Relaxed structures: P4/mmm SrNb4O6(001) on R-3m KPrTe2(10-14)

5 cells of SrNb4O6(001) on 2 of KPrTe2(10-14), with [2-10] along [1-210]; the film is strained by +4.4% and −0.6% in the plane and −0.8% along its normal. The learned potential PET-MAD placed the film on the substrate, for up to three pairs of terminations. DFT then relaxed up to 6 Å on each side of the interface, with the rest of the substrate held and the rest of the film rigid, and the same atoms of each slab alone.

The interface (14 K, 40 Nb, 60 O, 14 Pr, 10 Sr and 28 Te atoms), relaxed in r2SCAN+rVV10:
166
Lattice="9.2523 0 0 0 9.7197 0 0 0 50.4" pbc="T T F"
Te 2.319 8.751 6.538
Te 6.945 8.751 6.538
K 0.006 6.1 6.699
K 4.632 6.1 6.699
Pr 0.003 1.121 6.937
Pr 4.63 1.121 6.937
Te 2.314 3.392 6.857
Te 6.94 3.392 6.857
Te -0.001 1.257 10.063
Te 4.625 1.257 10.063
Pr 2.313 3.522 10.089
Pr 6.939 3.522 10.089
K 2.313 8.35 10.078
K 6.939 8.35 10.078
Te 4.622 5.741 10.222
Te 9.248 5.741 10.222
Te 2.313 3.548 13.343
Te 6.939 3.548 13.343
K 0 0.912 13.478
K 4.626 0.912 13.478
Pr 0 5.772 13.478
Pr 4.626 5.772 13.478
Te 2.313 7.997 13.613
Te 6.939 7.997 13.613
Te 0 5.75 16.69
Te 4.626 5.75 16.69
K 2.313 3.114 16.825
K 6.939 3.114 16.825
Pr 2.313 7.974 16.825
Pr 6.939 7.974 16.825
Te 0 0.479 16.96
Te 4.626 0.479 16.96
Te 2.313 7.951 20.037
Te 6.939 7.951 20.037
Pr 0 0.456 20.172
Pr 4.626 0.456 20.172
K 0 5.316 20.172
K 4.626 5.316 20.172
Te 2.313 2.681 20.307
Te 6.939 2.681 20.307
Te 0.013 0.462 23.359
Te 4.618 0.465 23.374
K 6.936 7.509 23.446
Pr 2.318 2.721 23.539
Pr 6.946 2.699 23.487
K 2.307 7.485 23.542
Te 4.64 4.878 23.759
Te 9.241 4.887 23.759
K 9.223 0.092 26.597
K 4.543 9.605 26.622
Te 6.967 2.591 26.813
Te 2.311 2.68 26.935
Te 6.852 7.186 26.886
Pr 4.684 4.741 27.068
Pr 9.122 5.071 27.09
Te 2.26 7.051 27.146
O 4.844 4.513 29.464
O 9.002 5.266 29.468
O 6.741 0.255 29.842
O 1.019 1.655 29.771
O 3.572 8.318 29.8
Sr 2.301 4.86 29.927
Sr 5.896 6.904 29.941
Sr 0.792 8.868 29.919
Sr 4.316 0.978 30.017
Sr 7.976 2.735 29.971
O 1.448 6.847 31.341
O 7.968 7.748 31.345
O 3.247 2.978 31.371
O 6.921 4.956 31.443
O 5.977 2.282 31.469
Nb 5.114 4.035 31.501
Nb 8.839 5.778 31.469
Nb 1.467 1.97 31.588
O 0.489 3.837 31.645
O 4.11 5.976 31.611
Nb 3.296 7.797 31.602
Nb 7.108 9.517 31.611
O 2.432 0.133 31.689
O 8.837 0.813 31.761
O 5.253 8.616 31.834
O 5.001 4.105 33.4
O 8.836 5.881 33.372
O 6.859 0.24 33.473
O 1.405 2 33.509
O 3.125 7.897 33.509
Sr 7.883 2.828 33.706
Sr 4.198 0.905 33.751
Sr 2.29 4.872 33.766
Sr 5.961 6.764 33.771
Sr 0.572 8.855 33.778
O 2.307 0.059 35.381
O 8.782 1.029 35.385
O 6.008 2.003 35.381
O 3.231 2.973 35.385
O 0.456 3.947 35.381
O 6.932 4.917 35.385
O 4.157 5.891 35.381
O 1.38 6.861 35.385
O 7.858 7.835 35.381
O 5.081 8.805 35.385
Nb 6.931 0.058 35.566
Nb 1.379 2.002 35.566
Nb 5.08 3.946 35.566
Nb 8.781 5.89 35.566
Nb 3.23 7.834 35.566
Nb 2.306 0.058 37.492
Nb 8.782 1.034 37.496
Nb 6.007 2.002 37.492
Nb 3.231 2.978 37.496
Nb 0.455 3.946 37.492
Nb 6.931 4.922 37.496
Nb 4.156 5.89 37.492
Nb 1.38 6.866 37.496
Nb 7.857 7.834 37.492
Nb 5.081 8.81 37.496
O 4.155 1.03 37.575
O 7.856 2.974 37.575
O 2.304 4.918 37.575
O 6.005 6.862 37.575
O 0.454 8.806 37.575
O 2.307 0.058 39.609
Nb 6.931 0.057 39.61
O 8.781 1.031 39.609
Nb 1.379 2.001 39.61
O 6.008 2.002 39.609
O 3.23 2.975 39.609
O 0.456 3.946 39.609
Nb 5.08 3.945 39.61
O 6.931 4.919 39.609
O 4.157 5.889 39.609
Nb 8.781 5.889 39.61
O 1.379 6.862 39.609
Nb 3.23 7.833 39.61
O 7.858 7.833 39.609
O 5.08 8.806 39.609
O 4.154 1.028 41.643
O 7.855 2.973 41.643
O 2.303 4.916 41.643
O 6.004 6.86 41.643
O 0.453 8.804 41.643
Nb 2.309 0.049 41.8
Nb 8.781 1.031 41.788
Nb 6.01 1.993 41.8
Nb 3.229 2.975 41.788
Nb 0.459 3.937 41.8
Nb 6.93 4.919 41.788
Nb 4.16 5.881 41.8
Nb 1.379 6.863 41.788
Nb 7.86 7.825 41.8
Nb 5.08 8.807 41.788
Nb 6.932 0.064 43.693
Nb 1.381 2.008 43.693
Nb 5.082 3.952 43.693
Nb 8.783 5.896 43.693
Nb 3.232 7.84 43.693
O 2.307 0.061 43.809
O 8.779 1.031 43.822
O 6.008 2.005 43.809
O 3.228 2.975 43.822
O 0.456 3.949 43.809
O 6.929 4.919 43.822
O 4.157 5.893 43.809
O 1.377 6.863 43.822
O 7.858 7.837 43.809
O 5.078 8.807 43.822

The strained slab of P4/mmm SrNb4O6(001) alone (40 Nb, 60 O and 10 Sr atoms), relaxed in r2SCAN+rVV10:
110
Lattice="9.2523 0 0 0 9.7197 0 0 0 28" pbc="T T F"
O 6.828 0.293 6.942
O 1.275 2.24 6.943
O 4.978 4.183 6.943
O 8.681 6.122 6.943
O 3.129 8.065 6.942
Sr 4.277 0.705 7.238
Sr 7.976 2.651 7.239
Sr 2.424 4.595 7.239
Sr 6.125 6.538 7.239
Sr 0.575 8.48 7.238
O 2.328 0.056 8.837
O 8.87 0.864 8.785
Nb 1.464 1.834 8.818
O 6.029 2 8.841
O 3.319 2.807 8.785
Nb 5.165 3.778 8.818
O 0.478 3.944 8.845
O 7.02 4.751 8.787
Nb 8.866 5.722 8.819
O 4.179 5.888 8.844
O 1.469 6.695 8.787
Nb 3.315 7.665 8.819
O 7.88 7.831 8.839
O 5.17 8.639 8.786
Nb 7.016 9.61 8.818
O 6.903 0.136 10.718
O 1.352 2.078 10.718
O 5.051 4.023 10.719
O 8.751 5.971 10.719
O 3.2 7.915 10.718
Sr 4.19 0.976 11.042
Sr 7.891 2.92 11.041
Sr 2.34 4.864 11.041
Sr 6.042 6.809 11.042
Sr 0.49 8.752 11.042
O 2.315 0.071 12.643
O 8.79 1.042 12.647
O 6.016 2.015 12.643
O 3.239 2.986 12.647
O 0.465 3.959 12.643
O 6.94 4.93 12.647
O 4.165 5.903 12.643
O 1.389 6.874 12.647
O 7.866 7.847 12.643
O 5.089 8.818 12.647
Nb 6.939 0.071 12.828
Nb 1.387 2.015 12.828
Nb 5.088 3.959 12.828
Nb 8.789 5.903 12.828
Nb 3.238 7.847 12.828
Nb 2.314 0.071 14.754
O 4.163 1.043 14.837
Nb 8.79 1.047 14.758
Nb 6.015 2.015 14.754
Nb 3.239 2.991 14.758
O 7.864 2.986 14.837
Nb 0.464 3.959 14.754
O 2.313 4.931 14.837
Nb 6.94 4.935 14.758
Nb 4.164 5.903 14.754
Nb 1.388 6.878 14.758
O 6.013 6.874 14.837
Nb 7.865 7.847 14.754
O 0.462 8.818 14.837
Nb 5.089 8.822 14.758
O 2.315 0.07 16.871
Nb 6.939 0.07 16.872
O 8.789 1.043 16.871
Nb 1.387 2.014 16.872
O 6.016 2.014 16.871
O 3.238 2.987 16.871
O 0.465 3.958 16.871
Nb 5.088 3.958 16.872
O 6.939 4.931 16.871
O 4.165 5.902 16.871
Nb 8.789 5.902 16.872
O 1.387 6.875 16.871
Nb 3.238 7.846 16.872
O 7.866 7.846 16.871
O 5.088 8.819 16.871
O 4.162 1.041 18.905
O 7.863 2.985 18.905
O 2.312 4.929 18.905
O 6.013 6.873 18.905
O 0.461 8.817 18.905
Nb 8.789 1.044 19.05
Nb 3.237 2.988 19.05
Nb 6.938 4.932 19.05
Nb 1.387 6.876 19.05
Nb 5.088 8.82 19.05
Nb 2.317 0.062 19.062
Nb 6.018 2.006 19.062
Nb 0.467 3.95 19.062
Nb 4.168 5.894 19.062
Nb 7.869 7.838 19.062
Nb 6.941 0.077 20.955
Nb 1.389 2.021 20.955
Nb 5.09 3.965 20.955
Nb 8.791 5.909 20.955
Nb 3.24 7.853 20.955
O 2.315 0.074 21.071
O 8.787 1.044 21.084
O 6.016 2.018 21.071
O 3.236 2.988 21.084
O 0.465 3.962 21.071
O 6.937 4.932 21.084
O 4.165 5.905 21.071
O 1.386 6.876 21.084
O 7.866 7.849 21.071
O 5.086 8.82 21.084

The interface (14 K, 40 Nb, 60 O, 14 Pr, 10 Sr and 28 Te atoms), relaxed in r2SCAN+rVV10:
166
Lattice="9.2523 0 0 0 9.7197 0 0 0 50.4" pbc="T T F"
Te 2.319 8.751 6.521
Te 6.945 8.751 6.521
K 0.006 6.1 6.681
K 4.632 6.1 6.681
Te 2.314 3.392 6.839
Te 6.94 3.392 6.839
Pr 0.003 1.121 6.919
Pr 4.63 1.121 6.919
Te -0.001 1.257 10.045
Te 4.625 1.257 10.045
Pr 2.313 3.522 10.072
Pr 6.939 3.522 10.072
K 2.313 8.35 10.06
K 6.939 8.35 10.06
Te 4.622 5.741 10.204
Te 9.248 5.741 10.204
Te 2.313 3.548 13.326
Te 6.939 3.548 13.326
K 0 0.912 13.461
K 4.626 0.912 13.461
Pr 0 5.772 13.461
Pr 4.626 5.772 13.461
Te 2.313 7.997 13.596
Te 6.939 7.997 13.596
Te 0 5.75 16.673
Te 4.626 5.75 16.673
K 2.313 3.114 16.808
K 6.939 3.114 16.808
Pr 2.313 7.974 16.808
Pr 6.939 7.974 16.808
Te 0 0.479 16.943
Te 4.626 0.479 16.943
Te 2.313 7.951 20.02
Te 6.939 7.951 20.02
Pr 0 0.456 20.155
Pr 4.626 0.456 20.155
K 0 5.316 20.155
K 4.626 5.316 20.155
Te 2.313 2.681 20.29
Te 6.939 2.681 20.29
Te 4.621 0.481 23.316
Te 0.019 0.455 23.362
Pr 2.271 2.744 23.484
Pr 7.008 2.709 23.514
K 2.27 7.501 23.451
K 6.969 7.491 23.453
Te 4.633 4.884 23.677
Te 9.25 4.874 23.771
K 4.558 9.663 26.516
Te 6.996 2.593 26.795
Te 2.291 2.738 26.805
K 9.172 9.699 26.755
Pr 4.558 4.905 26.858
Te 6.888 6.909 26.864
Te 2.091 7.129 26.873
Pr 9.217 4.855 27.766
O 4.62 4.873 29.494
O 9.25 0.005 29.576
O 0.831 3.007 29.62
O 7.527 4.023 29.616
O 1.719 5.694 29.64
O 8.424 6.721 29.63
Nb 1.039 7.765 29.65
O 6.442 0.955 29.659
O 3.716 1.893 29.666
Nb 8.227 1.947 29.658
Nb 2.784 3.736 29.655
Nb 6.459 6.012 29.654
O 5.528 7.852 29.679
O 2.811 8.79 29.664
Nb 4.623 0.015 29.797
Nb -0.001 0.014 31.587
Nb 0.906 2.913 31.647
Nb 7.404 3.905 31.616
Nb 4.624 4.871 31.58
Nb 1.85 5.831 31.629
Nb 6.503 1.011 31.676
Nb 3.687 1.973 31.678
O 5.548 2.946 31.746
Nb 8.339 6.821 31.654
Nb 5.566 7.772 31.687
Nb 2.753 8.733 31.679
O 1.842 0.978 31.769
O -0.001 4.867 31.777
O 3.702 6.797 31.753
O 7.412 8.764 31.769
O 0 0.012 33.786
Nb 4.624 0.013 33.805
O 6.475 0.989 33.802
O 3.701 1.961 33.806
Nb 8.331 1.955 33.791
O 0.924 2.932 33.791
Nb 2.775 3.912 33.791
O 7.402 3.903 33.79
O 4.627 4.872 33.761
O 1.85 5.841 33.795
Nb 6.479 5.832 33.788
O 8.328 6.812 33.795
Nb 0.92 7.789 33.794
O 5.551 7.785 33.81
O 2.774 8.757 33.804
O 1.85 0.985 35.819
O 5.551 2.929 35.819
O -0.001 4.873 35.819
O 3.7 6.817 35.819
O 7.401 8.761 35.819
Nb 0 0.016 35.897
Nb 6.477 0.989 35.895
Nb 3.701 1.96 35.897
Nb 0.925 2.933 35.895
Nb 7.402 3.904 35.897
Nb 4.626 4.877 35.895
Nb 1.85 5.848 35.897
Nb 8.327 6.821 35.895
Nb 5.551 7.792 35.897
Nb 2.776 8.765 35.895
Nb 4.626 0.014 37.824
Nb 8.327 1.958 37.824
Nb 2.776 3.902 37.824
Nb 6.477 5.846 37.824
Nb 0.925 7.79 37.824
O 0.002 0.015 38.01
O 6.475 0.988 38.006
O 3.703 1.959 38.01
O 0.924 2.932 38.006
O 7.404 3.903 38.01
O 4.625 4.876 38.006
O 1.853 5.847 38.01
O 8.326 6.82 38.006
O 5.554 7.791 38.01
O 2.774 8.764 38.006
Sr 1.862 1.001 39.678
Sr 5.563 2.945 39.678
Sr 0.012 4.889 39.678
Sr 3.713 6.833 39.678
Sr 7.414 8.777 39.678
O 8.311 1.939 39.917
O 2.759 3.883 39.917
O 6.46 5.827 39.917
O 0.909 7.771 39.917
O 4.61 9.715 39.917
O 0.006 0.014 41.861
Nb 4.626 0.015 41.865
O 6.468 0.982 41.859
O 3.707 1.958 41.861
Nb 8.327 1.959 41.865
O 0.916 2.926 41.859
Nb 2.776 3.903 41.865
O 7.408 3.902 41.861
O 4.617 4.87 41.859
O 1.857 5.846 41.861
Nb 6.477 5.847 41.865
O 8.318 6.814 41.859
Nb 0.925 7.791 41.865
O 5.557 7.79 41.861
O 2.767 8.758 41.859
Sr 1.866 0.999 43.378
Sr 5.567 2.943 43.378
Sr 0.016 4.887 43.378
Sr 3.717 6.831 43.378
Sr 7.418 8.775 43.378
O 8.296 1.926 43.781
O 2.744 3.87 43.781
O 6.445 5.814 43.781
O 0.894 7.758 43.781
O 4.595 9.702 43.781

The strained slab of P4/mmm SrNb4O6(001) alone (40 Nb, 60 O and 10 Sr atoms), relaxed in r2SCAN+rVV10:
110
Lattice="9.2523 0 0 0 9.7197 0 0 0 28" pbc="T T F"
O 6.491 1.036 6.941
O 0.94 2.98 6.94
O 4.64 4.923 6.941
O 8.341 6.867 6.941
O 2.79 8.812 6.94
O 0.015 0.064 6.951
O 3.716 2.008 6.951
O 7.417 3.951 6.952
O 1.865 5.896 6.951
O 5.567 7.84 6.952
Nb 4.64 0.064 7.053
Nb 8.342 2.007 7.052
Nb 2.79 3.951 7.053
Nb 6.491 5.896 7.053
Nb 0.94 7.839 7.053
Nb 0.013 0.065 8.953
Nb 6.493 1.036 8.964
Nb 3.715 2.009 8.953
Nb 0.94 2.978 8.964
Nb 7.416 3.951 8.953
Nb 4.642 4.924 8.964
Nb 1.864 5.897 8.953
Nb 8.342 6.867 8.964
Nb 5.566 7.839 8.953
Nb 2.79 8.811 8.964
O 1.865 1.035 9.094
O 5.566 2.98 9.094
O 0.015 4.923 9.094
O 3.716 6.867 9.094
O 7.416 8.811 9.094
O 0.015 0.063 11.122
Nb 4.641 0.063 11.132
O 6.491 1.036 11.117
O 3.716 2.007 11.122
Nb 8.342 2.007 11.13
O 0.939 2.979 11.117
Nb 2.79 3.951 11.132
O 7.417 3.951 11.122
O 4.64 4.923 11.117
O 1.865 5.895 11.122
Nb 6.491 5.895 11.131
O 8.341 6.867 11.117
Nb 0.94 7.839 11.131
O 5.566 7.839 11.122
O 2.79 8.811 11.117
O 1.865 1.034 13.145
O 5.566 2.978 13.145
O 0.015 4.922 13.145
O 3.716 6.866 13.145
O 7.417 8.809 13.145
Nb 0.015 0.065 13.222
Nb 6.492 1.038 13.22
Nb 3.716 2.009 13.222
Nb 0.941 2.982 13.22
Nb 7.417 3.953 13.222
Nb 4.641 4.926 13.22
Nb 1.866 5.896 13.222
Nb 8.342 6.87 13.22
Nb 5.566 7.84 13.222
Nb 2.791 8.813 13.22
Nb 4.642 0.062 15.149
Nb 8.342 2.006 15.149
Nb 2.791 3.95 15.149
Nb 6.492 5.894 15.149
Nb 0.941 7.838 15.149
O 0.018 0.064 15.335
O 6.49 1.036 15.331
O 3.719 2.008 15.335
O 0.939 2.98 15.331
O 7.42 3.952 15.335
O 4.64 4.924 15.331
O 1.868 5.896 15.335
O 8.341 6.868 15.331
O 5.569 7.839 15.335
O 2.79 8.812 15.331
Sr 1.878 1.05 17.003
Sr 5.579 2.994 17.003
Sr 0.027 4.938 17.003
Sr 3.728 6.882 17.003
Sr 7.429 8.826 17.003
O 4.625 0.044 17.242
O 8.326 1.988 17.242
O 2.775 3.932 17.242
O 6.476 5.876 17.242
O 0.924 7.82 17.242
O 0.021 0.063 19.186
Nb 4.641 0.064 19.19
O 6.483 1.03 19.184
O 3.722 2.007 19.186
Nb 8.342 2.008 19.19
O 0.932 2.974 19.184
Nb 2.791 3.952 19.19
O 7.423 3.951 19.186
O 4.632 4.918 19.184
O 1.872 5.895 19.186
Nb 6.492 5.896 19.19
O 8.333 6.862 19.184
Nb 0.94 7.84 19.19
O 5.573 7.839 19.186
O 2.782 8.806 19.184
Sr 1.881 1.048 20.703
Sr 5.582 2.992 20.703
Sr 0.031 4.936 20.703
Sr 3.732 6.88 20.703
Sr 7.433 8.824 20.703
O 4.61 0.031 21.106
O 8.311 1.975 21.106
O 2.76 3.919 21.106
O 6.461 5.863 21.106
O 0.909 7.807 21.106
